Relaxed point defects in Sn3SiO5 (Cc)

Each is one defect in a periodic cell, named by the atoms that it adds and removes. Nearby atoms may have rearranged, and its site needn't be the most stable one. Unless it was free, the lattice is the bulk crystal's, which may come from another functional.

Sn in place of one O atom (O39Si8Sn25, charge +3, atomic moments summing to 0.7 μB), loosely relaxed in r2SCAN:
72
Lattice="-7.7014 -7.6602 0.002 7.7014 -7.6602 -0.002 7.6622 0 9.9727" pbc="T T T"
Sn -0.393 -7.499 0.196
Si -0.389 -3.319 0.241
Si -0.427 -10.92 0.325
Si -4.185 -7.112 0.261
Sn 3.965 -3.859 0.269
Si 3.274 -7.087 0.354
O 4.639 -7.893 0.676
O -1.709 -11.884 0.798
O -5.468 -8.031 0.769
O -4.508 -5.573 0.781
O -1.777 -4.04 0.822
O 0.945 -4.041 0.824
O -0.436 -1.757 0.762
O 0.996 -11.464 0.864
O 1.921 -7.871 0.919
O -2.777 -7.632 0.904
O -0.715 -9.434 0.984
O 3.371 -5.618 1.118
O 7.711 -6.494 1.61
O 3.613 -10.332 1.79
O 3.804 -2.586 1.786
O -0.398 -6.414 1.937
Sn 1.55 -12.88 2.286
Sn 5.204 -8.985 2.371
Sn 1.947 -1.729 2.448
Sn 1.872 -9.329 2.466
Sn 5.921 -5.72 2.454
Sn -2.384 -8.943 2.61
Sn -2.064 -5.288 2.633
Sn 1.311 -5.224 2.552
O -0.499 -12.025 3.501
O -4.362 -8.178 3.577
O 3.392 -8.131 3.563
O -0.476 -4.34 3.751
Sn 3.013 -11.558 4.827
Sn 7.616 -7.955 4.795
Sn 0.133 -7.713 4.855
Sn 3.854 -3.919 4.937
Si 7.286 -4.401 5.121
Si 11.063 -8.152 5.225
Si 3.365 -8.097 5.199
Si 7.24 -11.96 5.388
O 7.278 -5.985 5.605
O 4.646 -14.978 5.744
O 0.97 -11.378 5.678
O 2.958 -9.619 5.699
O 9.635 -7.479 5.73
O 4.776 -7.623 5.841
O 2.091 -7.175 5.755
O 5.975 -3.651 5.792
O 3.412 -2.044 5.785
O 5.977 -11.115 5.949
O -0.58 -5.903 5.923
O 0.974 -3.741 5.946
O -0.177 -8.871 6.582
O 3.683 -4.972 6.734
O 7.528 -8.65 6.825
Sn 5.738 -14.349 7.385
Sn 1.412 -10.023 7.397
Sn 5.193 -6.278 7.42
Sn 5.773 -2.225 7.405
Sn 9.13 -10.073 7.517
Sn 5.734 -9.74 7.466
Sn 8.592 -6.526 7.462
Sn 1.908 -5.838 7.469
Sn 3.517 -12.607 7.695
O 3.499 -7.059 8.592
O 7.244 -3.319 8.558
O 7.265 -10.788 8.664
O 10.733 -6.794 8.713
Sn 11.531 -11.315 9.95
Sn 0.178 -7.653 9.87

Sn in place of one O atom (O39Si8Sn25, charge +1, atomic moments summing to 0.6 μB), loosely relaxed in r2SCAN:
72
Lattice="-7.7014 -7.6602 0.002 7.7014 -7.6602 -0.002 7.6622 0 9.9727" pbc="T T T"
Sn 3.858 -11.396 0.018
Sn -0.16 -7.517 0.038
Sn -3.831 -11.455 0.065
Si -0.438 -10.939 0.303
Si -4.257 -7.171 0.312
Si 3.333 -7.222 0.254
Si -0.444 -3.329 0.327
O 3.203 -5.65 0.73
O -1.768 -11.826 0.783
O 1.964 -7.985 0.809
O 4.719 -7.822 0.81
O -4.537 -5.619 0.833
O 0.943 -11.517 0.93
O -0.654 -9.407 0.89
O -5.544 -8.046 0.894
O -2.843 -7.697 0.919
O -1.776 -4.151 0.895
O 0.943 -3.936 0.903
O -0.632 -1.783 0.875
O 7.531 -6.483 1.548
O 3.625 -10.271 1.749
O -0.247 -6.459 1.812
O 3.751 -2.683 1.779
Sn 1.453 -13.015 2.326
Sn 5.79 -5.639 2.418
Sn 1.832 -9.35 2.453
Sn -2.365 -9.053 2.503
Sn 5.218 -9.006 2.455
Sn 1.427 -5.264 2.49
Sn 1.964 -1.788 2.525
Sn -1.965 -5.487 2.608
O 3.252 -8.01 3.487
O -4.283 -8.212 3.607
O 7.179 -4.479 3.594
O -0.392 -4.508 3.774
Sn 2.758 -11.255 4.677
Sn 7.852 -7.726 4.867
Sn -0.12 -7.725 4.974
Sn 3.782 -4.018 5.024
Si 3.163 -7.876 5.118
Si 11.148 -8.183 5.235
Si 7.227 -4.443 5.224
Si 7.289 -12.077 5.41
O 2.619 -9.344 5.624
O 1.911 -6.911 5.63
O 0.887 -11.341 5.743
O -2.862 -7.62 5.824
O 4.57 -7.424 5.758
O 9.864 -7.274 5.766
O 7.285 -5.964 5.836
O 5.904 -3.661 5.823
O 3.158 -2.067 5.764
O 6.076 -11.108 5.923
O -0.686 -5.937 6.015
O 1.044 -3.941 6.003
O 7.777 -8.838 6.636
O -0.226 -8.903 6.689
O 3.598 -4.93 6.882
Sn 4.193 -11.901 7.117
Sn 9.331 -10.073 7.435
Sn 1.441 -9.929 7.456
Sn 5.993 -9.572 7.475
Sn 5.094 -6.355 7.494
Sn 1.744 -5.779 7.473
Sn 5.759 -2.269 7.493
Sn 9.465 -6.137 7.553
Sn 5.477 -14.426 7.662
O 7.26 -10.828 8.649
O 10.966 -7.296 8.582
O 3.377 -7.155 8.649
O 7.225 -3.312 8.656
Sn 0.08 -7.722 9.872

Sn in place of one O atom (O39Si8Sn25, charge -1, atomic moments summing to 0.6 μB), loosely relaxed in r2SCAN:
72
Lattice="-7.7014 -7.6602 0.002 7.7014 -7.6602 -0.002 7.6622 0 9.9727" pbc="T T T"
Sn -3.895 -11.344 0.129
Si -0.448 -3.33 0.242
Si -0.534 -11.071 0.266
Si 3.383 -7.203 0.334
Si -4.233 -7.148 0.317
O -1.843 -11.995 0.719
O 3.2 -5.601 0.698
O 0.87 -11.667 0.799
O -1.796 -4.136 0.806
O 0.922 -3.947 0.847
O -0.667 -1.781 0.793
O -0.798 -9.59 0.944
O -5.5 -8.028 0.913
O 2.031 -7.906 0.937
O -2.828 -7.757 0.896
O 4.822 -7.657 0.944
O -4.4 -5.603 0.859
O 3.665 -10.177 1.55
O -0.367 -6.485 1.6
O 7.542 -6.536 1.699
O 3.789 -2.697 1.984
Sn 1.376 -5.427 2.31
Sn 5.31 -9.106 2.4
Sn 5.721 -5.706 2.423
Sn 1.367 -12.858 2.453
Sn 1.93 -9.314 2.466
Sn -1.996 -5.498 2.513
Sn -2.337 -9.067 2.583
Sn 1.974 -1.736 2.569
O -0.511 -12.083 3.536
O 3.339 -7.988 3.503
O -0.393 -4.511 3.621
O -4.334 -8.176 3.677
Sn 3.94 -11.221 4.687
Sn 7.728 -7.733 4.959
Sn -0.059 -7.621 4.95
Sn 3.724 -3.994 4.994
Si 3.322 -7.936 5.134
Si 7.212 -4.346 5.178
Si 7.27 -12.01 5.254
Si 11.078 -8.19 5.309
O 6.056 -10.959 5.604
O 3.047 -9.48 5.605
O 0.834 -11.279 5.708
O 4.72 -7.396 5.744
O 2.019 -7.095 5.739
O 5.841 -3.566 5.715
O 7.12 -5.881 5.789
O 3.149 -2.092 5.806
O -2.923 -7.633 5.883
O 9.755 -7.367 5.873
O -0.713 -5.843 5.919
O 0.99 -3.827 5.862
O -0.212 -8.84 6.606
O 7.551 -8.855 6.697
O 3.644 -4.972 6.828
Sn 3.677 -12.209 7.242
Sn 1.489 -10.034 7.245
Sn 9.136 -10.106 7.42
Sn 5.735 -9.766 7.442
Sn 5.264 -6.247 7.407
Sn 5.787 -2.172 7.422
Sn 1.881 -5.893 7.549
Sn 5.439 -14.355 7.678
Sn 9.322 -6.371 7.808
O 7.138 -10.924 8.607
O 7.238 -3.305 8.579
O 11.043 -7.416 8.687
O 3.405 -7.106 8.651
Sn 11.502 -11.417 9.885
Sn 7.063 -7.676 9.87
Sn 0.086 -7.649 9.919

Sn in place of one O atom (O39Si8Sn25, charge -3, atomic moments summing to 0.5 μB), loosely relaxed in r2SCAN:
72
Lattice="-7.7014 -7.6602 0.002 7.7014 -7.6602 -0.002 7.6622 0 9.9727" pbc="T T T"
Si -0.49 -11.054 0.281
Si 3.318 -7.103 0.255
Si -0.503 -3.3 0.3
Si -4.224 -7.127 0.398
O 3.138 -5.49 0.552
O -1.852 -11.924 0.661
O 1.948 -7.817 0.834
O -0.745 -1.743 0.784
O 0.871 -11.648 0.938
O -0.745 -9.538 0.876
O -4.412 -5.582 0.946
O -1.82 -4.116 0.918
O 0.878 -3.867 0.923
O -5.497 -8.01 0.971
O -2.818 -7.71 0.974
O 4.714 -7.53 0.973
O 3.592 -10.039 1.389
O 7.39 -6.524 1.59
O -0.312 -6.414 1.692
O 3.813 -2.68 1.961
Sn 5.605 -5.674 2.308
Sn 1.827 -9.344 2.396
Sn 1.421 -5.337 2.351
Sn 1.293 -12.993 2.523
Sn -2.29 -9.067 2.55
Sn 5.182 -9.066 2.463
Sn -1.952 -5.452 2.647
Sn 2.033 -1.719 2.596
O 3.283 -8.021 3.499
O -0.47 -12.092 3.574
O -4.239 -8.172 3.667
O -0.278 -4.54 3.725
Sn 3.441 -11.362 4.327
Sn 7.829 -7.806 4.943
Sn -0.088 -7.665 4.975
Sn 3.649 -4.039 5.011
Si 3.182 -8.038 5.136
Si 7.134 -4.446 5.211
Si 11.14 -8.175 5.293
Si 7.425 -12.024 5.363
O 2.629 -9.543 5.458
O 1.975 -7.066 5.738
O 6.922 -6.018 5.681
O 5.803 -3.588 5.701
O 6.376 -10.884 5.753
O 4.593 -7.68 5.827
O 9.859 -7.265 5.801
O 3.133 -2.061 5.801
O -2.818 -7.723 5.866
O 1.216 -3.956 5.943
O 8.453 -3.88 5.927
O -0.606 -5.861 6.004
O -0.222 -8.936 6.606
O 7.769 -8.802 6.762
O 3.711 -5.087 6.814
Sn 3.919 -12.068 6.963
Sn 1.498 -10.099 7.276
Sn 5.259 -6.462 7.423
Sn 5.762 -2.223 7.424
Sn 9.261 -10.071 7.483
Sn 5.833 -9.792 7.457
Sn 5.424 -14.302 7.637
Sn 1.9 -5.863 7.563
Sn 9.448 -6.118 7.65
O 7.286 -10.952 8.626
O 11.052 -7.34 8.615
O 7.148 -3.363 8.644
O 3.417 -7.103 8.733
Sn 0.046 -7.667 9.859
Sn 7.341 -7.569 9.903
Sn 3.824 -3.806 9.898
Sn 3.731 -11.198 9.951

Sn in place of one Si atom (O40Si7Sn25, charge -2), loosely relaxed in r2SCAN:
72
Lattice="-7.7014 -7.6602 0.002 7.7014 -7.6602 -0.002 7.6622 0 9.9727" pbc="T T T"
Sn 7.64 -7.72 0.04
Sn 3.844 -3.801 0.05
Si -0.478 -11.058 0.301
Sn -0.338 -7.527 0.31
Si 3.333 -7.179 0.283
Si -0.446 -3.4 0.306
O -4.411 -5.746 0.643
O 0.933 -11.728 0.719
O 2.032 -8.075 0.769
O 4.741 -7.789 0.815
O -1.692 -4.393 0.777
O -1.798 -11.906 0.855
O 3.155 -5.642 0.874
O 0.985 -3.868 0.886
O -0.818 -1.897 0.878
O -0.631 -9.576 1.007
O -5.87 -8.086 1.015
O -2.241 -7.57 1.564
O 3.727 -10.408 1.653
O 7.487 -6.517 1.71
O 3.722 -2.596 1.744
Sn 1.67 -13.159 2.129
O 0 -6.401 2.056
Sn 1.912 -9.52 2.359
Sn 5.233 -9.069 2.414
Sn -1.965 -5.618 2.608
Sn 5.831 -5.591 2.589
Sn 1.494 -5.054 2.582
Sn 1.943 -1.785 2.616
Sn -2.245 -9.317 2.72
O 3.23 -8.198 3.447
O -0.423 -4.195 3.612
O -4.279 -8.212 3.68
O 7.189 -4.386 3.7
Sn -0.197 -7.709 4.92
Sn 3.695 -11.465 4.959
Sn 7.739 -7.696 5.003
Sn 3.908 -3.788 4.966
Si 3.211 -7.997 5.068
Si 7.176 -11.891 5.228
Si 11.09 -8.124 5.307
Si 7.292 -4.35 5.322
O 4.602 -7.296 5.518
O 1.854 -7.114 5.466
O -0.753 -5.799 5.718
O 5.83 -11.074 5.772
O 3.05 -9.497 5.756
O 9.769 -7.264 5.824
O 0.983 -11.356 5.864
O 8.533 -11.316 5.891
O -2.929 -7.516 5.886
O 7.212 -5.89 5.897
O 3.168 -1.994 5.889
O 5.962 -3.549 5.952
O 3.598 -12.613 6.701
O -0.124 -8.794 6.716
O 3.46 -4.873 6.652
O 7.561 -8.791 6.77
Sn 4.928 -6.286 7.313
Sn 1.659 -5.852 7.327
Sn 5.208 -13.83 7.444
Sn 1.544 -9.952 7.388
Sn 9.154 -10.078 7.464
Sn 5.768 -9.674 7.46
Sn 9.53 -5.856 7.518
Sn 5.852 -2.091 7.566
O 3.041 -7.222 7.975
O 7.074 -10.87 8.65
O 11.026 -7.062 8.609
O 7.243 -3.29 8.648
Sn 3.954 -3.922 9.893
Sn 3.663 -7.784 9.958

Sn in place of one Si atom (O40Si7Sn25, charge -1, atomic moments summing to 0.8 μB), loosely relaxed in r2SCAN:
72
Lattice="-7.7014 -7.6602 0.002 7.7014 -7.6602 -0.002 7.6622 0 9.9727" pbc="T T T"
Sn 7.583 -7.687 0.055
Sn -4.103 -7.619 0.117
Sn -0.245 -7.535 0.201
Si -0.479 -11.043 0.292
Si 3.347 -7.167 0.282
Si -0.46 -3.386 0.315
O -4.459 -5.676 0.744
O 0.921 -11.702 0.756
O 2.037 -8.048 0.782
O 4.751 -7.774 0.827
O -1.726 -4.352 0.795
O -1.81 -11.869 0.859
O 3.163 -5.628 0.87
O 0.963 -3.89 0.892
O -0.802 -1.88 0.898
O -0.63 -9.537 0.952
O -5.897 -8.081 1.037
O -2.366 -7.579 1.326
O -3.975 -10.138 1.6
O 3.709 -10.37 1.683
O 7.454 -6.496 1.739
O -0.062 -6.449 1.98
Sn 1.567 -13.07 2.238
Sn 1.903 -9.477 2.396
Sn 5.234 -9.056 2.439
Sn -2.261 -9.287 2.62
Sn -1.96 -5.611 2.576
Sn 5.782 -5.568 2.581
Sn 1.467 -5.119 2.554
Sn 1.945 -1.823 2.609
O 3.248 -8.198 3.495
O -0.447 -4.252 3.626
O -4.285 -8.222 3.655
O 7.181 -4.362 3.667
Sn -0.166 -7.73 4.947
Sn 3.728 -11.485 4.965
Sn 7.749 -7.716 4.976
Sn 3.9 -3.794 4.959
Si 3.255 -8.038 5.122
Si 7.193 -11.932 5.25
Si 11.095 -8.131 5.284
Si 7.282 -4.348 5.291
O 4.65 -7.356 5.583
O 1.904 -7.171 5.567
O 0.975 -11.373 5.845
O 5.858 -11.102 5.804
O 3.095 -9.549 5.786
O 9.774 -7.273 5.808
O 7.182 -5.898 5.845
O -0.72 -5.834 5.755
O -2.922 -7.532 5.868
O 0.867 -3.711 5.898
O 5.952 -3.544 5.92
O 3.163 -2.003 5.867
O 3.516 -4.907 6.642
O 3.607 -12.627 6.703
O -0.136 -8.817 6.734
O 7.558 -8.816 6.739
Sn 5.044 -6.26 7.314
Sn 1.724 -5.862 7.346
Sn 5.214 -13.854 7.44
Sn 9.163 -10.077 7.445
Sn 1.517 -10.003 7.396
Sn 5.784 -9.7 7.468
Sn 9.539 -5.873 7.495
Sn 5.83 -2.099 7.557
O 3.167 -7.213 8.107
O 7.1 -10.903 8.636
O 11.03 -7.063 8.61
O 7.226 -3.286 8.656
Sn 3.904 -3.867 9.926
Sn 3.811 -11.478 9.961
